Relaxed crystal structures

CsHfO2F (P4/mmm), relaxed in r2SCAN+rVV10:
{"group": "P4/mmm", "cell": {"a": 4.149, "c": 4.433}, "sites": [["Cs", "1a", 0, 0, 0], ["Hf", "1d", 0.5, 0.5, 0.5], ["O", "2e", 0, 0.5, 0.5], ["F", "1c", 0.5, 0.5, 0]]}

KHfO2F (P4/mmm), relaxed in r2SCAN+rVV10:
{"group": "P4/mmm", "cell": {"a": 4.082, "c": 4.226}, "sites": [["K", "1a", 0, 0, 0], ["Hf", "1d", 0.5, 0.5, 0.5], ["O", "2e", 0, 0.5, 0.5], ["F", "1c", 0.5, 0.5, 0]]}

CsTl4F5 (I4), relaxed in r2SCAN+rVV10:
{"group": "I4", "cell": {"a": 8.901, "c": 5.618}, "sites": [["Cs", "2a", 0, 0, 0.02], ["Tl", "8c", 0.1994, 0.4029, 0.0292], ["F", "2a", 0, 0, 0.5167], ["F", "8c", 0.1692, 0.4146, 0.5551]]}

CsTl4F5 (C2/m), relaxed in r2SCAN+rVV10:
{"group": "C2/m", "cell": {"a": 24.996, "b": 4.118, "c": 4.343, "beta": 98.59}, "sites": [["Cs", "2a", 0, 0, 0], ["Tl", "4i", 0.2031, 0, 0.1596], ["Tl", "4i", 0.3904, 0, 0.326], ["F", "2d", 0, 0.5, 0.5], ["F", "4i", 0.11, 0, 0.3442], ["F", "4i", 0.2966, 0, 0.5081]]}

CsTl4F5 (P-1), relaxed in r2SCAN+rVV10:
{"group": "P-1", "cell": {"a": 5.962, "b": 6.615, "c": 6.738, "alpha": 78.63, "beta": 65.13, "gamma": 65.67}, "sites": [["Cs", "1a", 0, 0, 0], ["Tl", "2i", 0.1942, 0.2011, 0.3886], ["Tl", "2i", 0.3677, 0.4125, 0.7992], ["F", "1d", 0.5, 0, 0], ["F", "2i", 0.2214, 0.5854, 0.2211], ["F", "2i", 0.4136, 0.7913, 0.5725]]}

CsTl4ClF4 (P-1), relaxed in r2SCAN+rVV10:
{"group": "P-1", "cell": {"a": 6.438, "b": 6.61, "c": 7.133, "alpha": 62.49, "beta": 77.52, "gamma": 71.47}, "sites": [["Cs", "1a", 0, 0, 0], ["Tl", "2i", 0.2204, 0.6307, 0.5354], ["Tl", "2i", 0.4129, 0.2245, 0.2265], ["Cl", "1c", 0, 0.5, 0], ["F", "2i", 0.1703, 0.2717, 0.5635], ["F", "2i", 0.4104, 0.6143, 0.1718]]}

Cs2HgZnF6 (Fm-3m), relaxed in r2SCAN+rVV10:
{"group": "Fm-3m", "cell": {"a": 8.724}, "sites": [["Cs", "8c", 0.25, 0.25, 0.25], ["Zn", "4a", 0, 0, 0], ["Hg", "4b", 0.5, 0.5, 0.5], ["F", "24e", 0.2343, 0, 0]]}

Cs2MgHgF6 (Fm-3m), relaxed in r2SCAN+rVV10:
{"group": "Fm-3m", "cell": {"a": 8.672}, "sites": [["Cs", "8c", 0.25, 0.25, 0.25], ["Mg", "4a", 0, 0, 0], ["Hg", "4b", 0.5, 0.5, 0.5], ["F", "24e", 0.2318, 0, 0]]}

Cs2MgHgF6 (P-3m1), relaxed in r2SCAN+rVV10:
{"group": "P-3m1", "cell": {"a": 6.217, "c": 5.779}, "sites": [["Cs", "2d", "1/3", "2/3", 0.798], ["Mg", "1a", 0, 0, 0], ["Hg", "1b", 0, 0, 0.5], ["F", "6i", 0.1461, 0.8539, 0.209]]}

Cs2MgHgF6 (P4/mmm), relaxed in r2SCAN+rVV10:
{"group": "P4/mmm", "cell": {"a": 6.134, "c": 4.386}, "sites": [["Cs", "2e", 0, 0.5, 0.5], ["Mg", "1a", 0, 0, 0], ["Hg", "1c", 0.5, 0.5, 0], ["F", "4j", 0.2291, 0.2291, 0], ["F", "1b", 0, 0, 0.5], ["F", "1d", 0.5, 0.5, 0.5]]}
